Relaxed structures from a DFT study of one HCl molecule in amorphous SiO2 with one OH group to six Si (modelled as Si36O75H6)

They can include metastable forms, forms that only their symmetry keeps from distorting, and reference structures, such as a clean host or a free molecule. Many lattices were held, and may come from another functional. Learned potentials proposed many of the starting structures, and made any amorphous part.

A cell of the film with one added HCl (1 Cl, 7 H, 75 O and 36 Si atoms), relaxed in r2SCAN+rVV10:
119
Lattice="11.9688 -0.2539 -0.1469 -0.2523 11.9555 0.0988 -0.1467 0.0987 11.6706" pbc="T T T"
Si 11.288 1.583 -0.057
O 10.888 9.945 -0.032
O 3.469 0.834 0.062
O 7.761 3.171 0.077
O 5.154 3.308 0.333
Si 8.036 4.773 0.285
O 0.899 1.575 0.38
Si -0.018 4.637 0.352
Si 4.988 9.15 0.359
O 6.602 5.482 0.543
O 4.875 10.764 0.663
Si 5.129 4.849 0.85
H 1.062 7.998 1.15
O 10.555 1.174 1.321
O 8.87 8.812 1.289
O 9.034 5.101 1.523
O 5.421 8.369 1.693
O 11.559 4.22 1.778
Cl 1.259 7.207 2.161
H 5.643 0.098 2.277
H 6.157 8.65 2.255
O 4.791 4.883 2.403
Si 10.147 4.536 2.531
Si 10.834 0.193 2.578
O 5.437 0.986 2.602
O 9.488 10.979 2.646
O 0.077 11.723 2.743
Si 9.118 9.412 2.776
O 2.86 0.398 2.928
O 9.499 3.232 3.247
H 10.392 7.663 3.507
Si 4.147 1.176 3.564
O 10.283 8.626 3.563
O 7.685 9.392 3.572
Si 1.391 11.488 3.644
O 10.546 5.585 3.724
O 3.894 2.759 3.757
O 1.75 9.898 3.839
Si 4.593 4.232 3.86
O 10.641 1.02 3.985
Si 10.112 2.457 4.532
O 6.056 4.154 4.531
O 3.608 5.248 4.636
O 1.039 5.602 4.923
O 1.335 0.11 5.027
O 4.385 0.486 5.031
Si 11.454 5.082 5.003
O 4.087 9.748 4.961
O 11.248 3.462 5.131
Si 2.56 9.229 5.1
Si 7.565 10.031 5.08
H 9.226 11.626 5.125
O 6.318 11.043 5.164
O 2.57 7.636 5.301
H 6.219 3.824 5.426
Si 2.494 6.023 5.474
O 8.918 10.794 5.507
Si 4.779 11.048 5.636
O 9.037 2.171 5.714
O 7.362 8.825 6.131
O 10.95 5.926 6.284
O 1.918 9.921 6.454
Si 1.007 11.279 6.527
O 11.464 10.552 6.623
O 2.673 5.551 7.028
Si 8.595 2.844 7.131
O 6.998 3.135 7.102
O 8.471 6.66 7.105
O 4.568 10.897 7.232
O 9.353 4.227 7.346
Si 9.785 5.763 7.395
Si 8.169 8.222 7.385
O 1.893 3.062 7.481
O 4.478 3.639 7.546
O 1.76 0.357 7.559
O 9.61 8.922 7.575
Si 2.986 4.206 7.882
Si 10.534 10.185 7.879
O 5.54 1.227 8.021
O 11.621 1.566 8.061
Si 5.752 2.812 8.098
Si 1.28 1.759 8.217
H 2.276 9.155 8.251
O 9.663 11.471 8.305
O 8.995 1.901 8.384
Si 5.11 11.645 8.548
O 7.297 8.427 8.728
Si 10.268 0.98 8.765
O 10.4 6.155 8.83
O 6.507 10.95 8.981
O 2.681 9.186 9.129
O 11.532 9.828 9.104
O 2.91 4.488 9.468
O 6.107 3.224 9.613
O 1.868 1.771 9.714
Si 6.978 9.621 9.774
O 4.135 11.592 9.84
O 2.06 6.812 10.183
O 10.53 0.859 10.361
Si 9.953 6.32 10.367
Si 2.291 8.379 10.457
O 8.604 5.459 10.629
O 8.3 10.047 10.607
O 9.662 7.854 10.711
Si 2.554 5.397 10.755
O 5.869 9.063 10.791
Si 0.045 10.194 10.781
O 1.064 11.412 10.961
Si 1.84 0.957 11.105
O 0.875 8.854 11.134
O 5.974 1.124 11.246
Si 6.195 2.72 11.157
O 11.001 3.238 11.188
Si 4.663 0.161 11.259
O 11.173 5.841 11.297
Si 9.348 9.214 11.502
O 3.415 8.673 11.568
O 1.405 4.68 11.661
O 3.853 5.695 11.658

A cell of the film with one added HCl (1 Cl, 7 H, 75 O and 36 Si atoms), relaxed in r2SCAN+rVV10:
119
Lattice="11.9688 -0.2539 -0.1469 -0.2523 11.9555 0.0988 -0.1467 0.0987 11.6706" pbc="T T T"
Si 11.275 1.58 -0.05
O 10.919 9.971 -0.052
O 7.763 3.185 0.026
O 3.476 0.865 0.051
Si 8.02 4.786 0.264
Si 5.001 9.155 0.335
O 0.887 1.574 0.38
O 5.165 3.281 0.363
Si -0.044 4.655 0.366
O 6.581 5.475 0.541
O 4.849 10.765 0.647
Si 5.116 4.828 0.852
O 10.554 1.15 1.329
O 8.946 8.781 1.315
O 9.009 5.097 1.513
O 5.458 8.389 1.669
O 11.561 4.301 1.805
H 6.192 8.677 2.23
H 5.682 0.089 2.277
O 4.759 4.883 2.402
Si 10.119 4.553 2.532
Si 10.858 0.185 2.593
O 5.475 0.974 2.608
O 9.541 10.945 2.677
Si 9.158 9.382 2.805
O 0.11 11.738 2.758
O 2.911 0.343 2.916
O 9.502 3.223 3.225
Si 4.177 1.152 3.562
H 10.323 7.606 3.606
O 10.295 8.577 3.614
O 7.714 9.376 3.58
Si 1.427 11.465 3.642
O 3.898 2.733 3.74
O 10.469 5.603 3.741
O 1.74 9.862 3.847
Si 4.568 4.22 3.857
O 10.646 1.023 3.994
Si 10.104 2.463 4.525
O 6.032 4.163 4.529
O 3.559 5.21 4.635
O 0.984 5.653 4.829
O 1.407 0.105 5.026
O 4.409 0.476 5.037
Si 11.419 5.099 4.992
O 4.071 9.739 4.984
O 11.233 3.477 5.12
Si 2.551 9.206 5.119
Si 7.583 10.023 5.084
O 6.318 11.011 5.145
H 9.24 11.63 5.103
O 2.557 7.614 5.29
H 6.196 3.854 5.431
Si 2.436 6 5.447
O 8.917 10.818 5.514
Si 4.79 11.032 5.642
O 9.017 2.196 5.7
O 7.402 8.832 6.151
O 10.94 5.924 6.293
O 1.899 9.893 6.474
Si 1.026 11.279 6.524
O 11.46 10.623 6.592
O 2.506 5.483 6.987
Si 8.579 2.85 7.128
O 6.982 3.155 7.109
O 8.473 6.666 7.156
O 4.601 10.886 7.243
O 9.348 4.225 7.37
Si 9.787 5.76 7.419
Si 8.231 8.246 7.397
O 1.875 3.005 7.458
O 4.44 3.658 7.521
O 9.71 8.893 7.503
O 1.789 0.321 7.581
Si 2.93 4.183 7.858
Si 10.562 10.195 7.853
O 5.506 1.25 8.004
O 11.608 1.504 8.041
Cl 4.937 7.052 7.983
Si 5.715 2.837 8.084
Si 1.268 1.72 8.217
H 2.247 9.224 8.297
O 9.635 11.429 8.327
O 8.981 1.878 8.359
H 4.082 7.955 8.388
Si 5.121 11.67 8.55
Si 10.246 0.952 8.758
O 10.422 6.148 8.847
O 7.464 8.547 8.775
O 6.533 11.022 9.008
O 2.785 9.046 9.086
O 11.585 9.878 9.069
O 2.839 4.447 9.449
O 6.05 3.24 9.607
O 1.837 1.769 9.717
Si 7.026 9.701 9.805
O 4.125 11.595 9.828
O 2.049 6.781 10.187
O 10.514 0.877 10.355
Si 9.953 6.358 10.373
Si 2.296 8.34 10.471
O 8.591 5.513 10.63
Si 2.533 5.361 10.742
O 9.673 7.905 10.679
O 8.294 10.126 10.719
O 5.874 9.103 10.755
Si 0.074 10.199 10.762
O 1.104 11.406 10.973
Si 1.838 0.963 11.111
Si 6.188 2.719 11.141
O 0.886 8.852 11.066
Si 4.655 0.168 11.247
O 5.977 1.12 11.224
O 10.972 3.245 11.235
O 11.155 5.868 11.324
Si 9.378 9.242 11.521
O 3.837 5.642 11.64
O 3.441 8.628 11.56
O 1.381 4.693 11.687

A cell of the film with one added HCl (1 Cl, 7 H, 75 O and 36 Si atoms), relaxed in r2SCAN+rVV10:
119
Lattice="11.9688 -0.2539 -0.1469 -0.2523 11.9555 0.0988 -0.1467 0.0987 11.6706" pbc="T T T"
Si 11.28 1.601 -0.055
O 7.769 3.177 0.019
O 10.886 9.962 -0.035
O 3.476 0.873 0.06
Si 8.038 4.777 0.247
O 5.173 3.291 0.343
O 0.893 1.608 0.376
Si -0.029 4.666 0.365
Si 4.984 9.16 0.366
O 6.601 5.481 0.508
O 4.858 10.778 0.654
Si 5.141 4.835 0.839
O 10.557 1.171 1.323
O 8.896 8.78 1.292
O 9.017 5.09 1.504
O 5.448 8.412 1.71
O 11.573 4.301 1.804
H 5.634 0.044 2.232
H 6.187 8.711 2.259
O 4.846 4.878 2.406
Si 10.126 4.547 2.524
Si 10.857 0.185 2.57
O 5.486 0.921 2.615
O 9.543 10.945 2.636
O 0.113 11.748 2.733
Si 9.139 9.389 2.775
O 2.893 0.4 2.934
O 9.5 3.217 3.215
Si 4.199 1.139 3.573
H 10.303 7.605 3.576
O 10.277 8.576 3.576
O 7.705 9.409 3.567
Si 1.419 11.484 3.636
O 10.465 5.592 3.741
O 4.012 2.732 3.776
O 1.769 9.887 3.817
Si 4.584 4.249 3.861
O 10.635 1.01 3.98
Si 10.102 2.452 4.513
O 3.514 5.225 4.555
O 5.987 4.341 4.686
O 0.982 5.638 4.826
O 1.354 0.092 5.022
O 4.406 0.456 5.044
Si 11.421 5.083 4.986
O 4.094 9.722 4.968
O 11.236 3.46 5.108
Si 2.562 9.214 5.092
Si 7.608 10.049 5.078
H 9.284 11.645 5.074
O 6.332 11.022 5.181
O 2.535 7.621 5.257
H 6.226 3.719 5.391
Si 2.431 6.011 5.429
O 8.947 10.841 5.489
Si 4.795 11.013 5.649
O 9.011 2.193 5.686
H 5.789 5.832 5.982
O 7.457 8.848 6.132
O 10.966 5.902 6.296
O 1.913 9.898 6.443
Si 1.013 11.262 6.523
O 11.462 10.569 6.626
Cl 5.407 6.644 6.923
O 2.545 5.484 6.967
Si 8.575 2.845 7.118
O 6.972 3.131 7.08
O 8.519 6.67 7.135
O 4.574 10.865 7.244
O 9.337 4.223 7.354
Si 9.81 5.749 7.416
Si 8.211 8.232 7.406
O 1.851 3.024 7.475
O 4.422 3.6 7.517
O 1.776 0.33 7.559
O 9.667 8.906 7.608
Si 2.932 4.181 7.854
Si 10.558 10.193 7.9
O 5.53 1.219 7.996
O 11.602 1.519 8.042
Si 5.715 2.807 8.073
Si 1.261 1.719 8.215
H 2.314 9.147 8.301
O 9.637 11.447 8.329
O 8.974 1.885 8.357
Si 5.102 11.643 8.549
O 7.338 8.468 8.742
Si 10.244 0.966 8.761
O 10.451 6.122 8.845
O 6.502 10.973 9.004
O 11.581 9.895 9.115
O 2.727 9.185 9.175
O 2.872 4.481 9.442
O 6.064 3.226 9.589
O 1.839 1.742 9.714
Si 6.978 9.643 9.792
O 4.115 11.61 9.833
O 2.08 6.813 10.177
O 10.513 0.895 10.358
Si 9.971 6.346 10.366
Si 2.287 8.378 10.496
O 8.617 5.486 10.612
Si 2.548 5.392 10.737
O 9.666 7.886 10.668
O 8.279 10.072 10.657
O 5.851 9.072 10.786
Si 0.067 10.19 10.809
O 1.087 11.402 11.045
Si 1.836 0.961 11.123
Si 6.195 2.717 11.127
O 0.863 8.836 11.127
Si 4.654 0.175 11.248
O 5.98 1.121 11.225
O 10.977 3.266 11.228
O 11.169 5.883 11.335
Si 9.354 9.224 11.502
O 3.411 8.65 11.619
O 1.394 4.712 11.673
O 3.844 5.657 11.659

A cell of the film with one added HCl (1 Cl, 7 H, 75 O and 36 Si atoms), relaxed in r2SCAN+rVV10:
119
Lattice="11.9688 -0.2539 -0.1469 -0.2523 11.9555 0.0988 -0.1467 0.0987 11.6706" pbc="T T T"
Si 11.306 1.655 -0.089
O 3.463 0.835 0.009
O 10.781 10.024 -0.022
O 7.735 3.194 0.093
O 3.488 8.583 0.055
O 5.123 3.3 0.223
O 0.923 1.666 0.319
Si -0.046 4.74 0.325
Si 8.003 4.799 0.297
Si 4.967 9.156 0.33
O 6.553 5.487 0.583
O 4.878 10.769 0.615
Si 5.074 4.814 0.794
O 10.589 1.215 1.286
O 8.836 8.855 1.356
O 9.02 5.153 1.505
O 5.627 8.518 1.644
H 6.037 7.644 1.659
O 11.582 4.402 1.766
H 5.714 0.123 2.323
O 4.664 4.811 2.329
Si 10.858 0.234 2.544
O 5.378 1.006 2.526
Si 10.152 4.639 2.518
O 9.458 11.071 2.655
O 0.054 11.675 2.668
O 2.841 0.263 2.83
Si 9.107 9.504 2.815
O 9.552 3.296 3.202
Si 4.059 1.134 3.464
O 3.667 2.696 3.582
H 10.331 7.753 3.588
O 10.285 8.722 3.593
Si 1.363 11.382 3.564
O 10.527 5.678 3.726
O 7.718 9.519 3.678
O 1.756 9.797 3.747
Si 4.459 4.11 3.766
H 7.141 7.824 3.814
O 10.721 1.095 3.94
Cl 7.012 6.532 3.878
O 5.919 3.831 4.389
Si 10.167 2.523 4.485
O 3.565 5.146 4.611
O 1.292 0.02 4.939
O 1.023 5.725 4.894
O 4.123 9.806 4.88
O 4.32 0.528 4.964
Si 11.449 5.17 4.994
Si 2.616 9.214 5.029
O 11.275 3.544 5.106
O 2.715 7.621 5.195
Si 7.579 10.21 5.156
O 6.312 11.199 5.19
H 9.271 11.772 5.159
H 6.111 3.666 5.322
Si 2.513 6.032 5.428
O 9.074 2.226 5.648
O 8.923 10.978 5.586
Si 4.753 11.116 5.59
O 7.339 9.008 6.203
O 10.933 5.984 6.289
O 1.954 9.9 6.352
Si 1.036 11.228 6.469
O 11.504 10.533 6.666
O 6.994 3.111 7.027
O 2.672 5.567 6.984
O 8.43 6.735 7.023
Si 8.603 2.878 7.064
O 4.526 10.955 7.188
O 9.294 4.293 7.299
O 1.929 3.058 7.437
Si 9.728 5.829 7.358
Si 8.163 8.287 7.38
O 1.82 0.356 7.451
O 4.494 3.694 7.563
O 9.617 8.947 7.57
Si 2.98 4.234 7.851
Si 10.561 10.187 7.913
O 5.51 1.267 8.033
O 11.657 1.546 7.981
Si 1.317 1.734 8.138
Si 5.772 2.847 8.065
O 9.036 1.933 8.305
O 9.683 11.477 8.33
Si 5.107 11.674 8.5
Si 10.298 1.008 8.714
O 7.317 8.43 8.748
O 10.287 6.23 8.812
O 6.488 10.954 8.93
O 11.496 9.811 9.17
O 2.504 9.278 9.25
H 2.9 10.159 9.323
O 2.834 4.541 9.429
O 1.885 1.712 9.644
O 6.199 3.256 9.564
Si 6.91 9.622 9.758
O 4.108 11.559 9.792
O 2.052 6.907 10.173
O 10.555 0.955 10.313
Si 9.872 6.388 10.357
O 8.538 5.501 10.632
Si 2.201 8.451 10.601
Si 2.523 5.476 10.707
O 9.563 7.91 10.742
O 5.702 9.045 10.653
O 8.148 10.069 10.698
Si -0.02 10.195 10.853
O 1.012 11.421 11.006
Si 1.825 0.964 11.069
Si 6.208 2.726 11.099
Si 4.656 0.162 11.221
O 5.964 1.128 11.153
O 10.982 3.318 11.208
O 11.125 5.922 11.251
O 0.78 8.868 11.279
Si 9.259 9.265 11.547
O 3.851 5.72 11.591
O 1.381 4.802 11.654

A cell of the film with one added HCl (1 Cl, 7 H, 75 O and 36 Si atoms), relaxed in r2SCAN+rVV10:
119
Lattice="11.9688 -0.2539 -0.1469 -0.2523 11.9555 0.0988 -0.1467 0.0987 11.6706" pbc="T T T"
O 3.393 0.829 0.028
Si 11.194 1.51 -0.03
O 3.904 5.555 0.021
O 7.665 3.123 0.055
O 5.053 3.28 0.227
O 0.817 1.554 0.35
Si 7.953 4.713 0.34
Si 4.908 9.094 0.32
Si -0.088 4.578 0.387
O 6.518 5.409 0.645
O 4.71 10.698 0.559
Si 5.028 4.77 0.863
O 10.518 0.994 1.347
O 9.034 8.68 1.334
O 8.969 4.984 1.579
O 5.384 8.373 1.679
Cl 7.396 11.752 1.682
O 11.561 4.237 1.837
H 6.234 8.536 2.104
O 4.632 4.711 2.4
H 6.088 0.798 2.483
H 7.284 10.754 2.502
Si 10.968 0.084 2.609
Si 10.113 4.443 2.565
O 0.288 11.864 2.685
O 5.472 1.495 2.76
Si 9.322 9.175 2.849
O 9.917 10.663 2.829
O 3.046 0.398 2.998
O 9.527 3.091 3.235
O 7.839 9.338 3.563
Si 1.525 11.529 3.649
Si 4.203 1.292 3.721
H 10.265 7.247 3.67
O 10.292 8.222 3.688
O 10.467 5.468 3.799
O 1.765 9.915 3.844
Si 4.51 4.248 3.934
O 10.671 0.901 4.01
O 3.741 2.808 4.078
Si 10.122 2.34 4.54
O 6.007 4.222 4.534
O 3.598 5.383 4.631
O 0.998 5.554 4.931
O 1.402 0.141 5.024
O 4.072 9.713 4.976
O 6.347 10.92 5.05
O 4.515 0.471 5.1
Si 11.429 4.979 5.053
Si 2.534 9.242 5.129
Si 7.631 9.955 5.078
H 9.366 11.484 5.092
O 11.244 3.355 5.154
O 2.445 7.656 5.332
H 6.215 3.857 5.406
Si 2.433 6.042 5.493
O 8.924 10.769 5.57
Si 4.84 10.98 5.623
O 9.011 2.079 5.692
O 7.397 8.752 6.118
O 10.935 5.815 6.342
O 1.912 9.957 6.478
Si 0.998 11.311 6.52
O 11.44 10.593 6.572
O 6.934 3.077 7.021
O 2.631 5.546 7.036
Si 8.527 2.76 7.09
O 8.465 6.607 7.163
O 4.689 10.795 7.22
O 9.281 4.142 7.325
Si 9.749 5.663 7.435
Si 8.193 8.181 7.399
O 1.787 3.089 7.477
O 4.401 3.584 7.51
O 9.648 8.864 7.536
O 1.709 0.386 7.568
Si 10.542 10.155 7.837
Si 2.927 4.187 7.876
O 5.508 1.183 7.983
Si 5.694 2.769 8.037
O 11.532 1.544 8.067
Si 1.194 1.778 8.217
O 8.894 1.811 8.348
H 2.244 9.126 8.295
O 9.636 11.396 8.329
Si 5.104 11.609 8.544
O 7.318 8.452 8.724
Si 10.186 0.927 8.763
O 10.353 5.993 8.888
O 11.571 9.792 9.028
O 2.704 9.069 9.144
O 6.49 10.962 9.08
O 6.084 3.205 9.539
O 2.886 4.451 9.467
O 1.786 1.811 9.708
Si 6.946 9.593 9.812
O 4.038 11.578 9.762
O 1.951 6.736 10.19
O 10.416 0.845 10.364
Si 9.899 6.266 10.408
Si 2.228 8.297 10.474
O 8.518 5.469 10.714
O 9.667 7.831 10.651
O 8.23 9.974 10.717
Si 0.039 10.162 10.724
Si 2.483 5.338 10.757
O 5.798 8.989 10.76
O 1.023 11.411 10.89
Si 1.767 0.956 11.074
Si 6.109 2.692 11.081
O 0.834 8.829 11.108
Si 4.555 0.121 11.194
O 5.86 1.101 11.159
O 10.863 3.186 11.305
O 11.1 5.796 11.369
Si 9.369 9.16 11.505
O 3.362 8.523 11.591
O 10.721 10.052 11.559
O 1.324 4.608 11.652
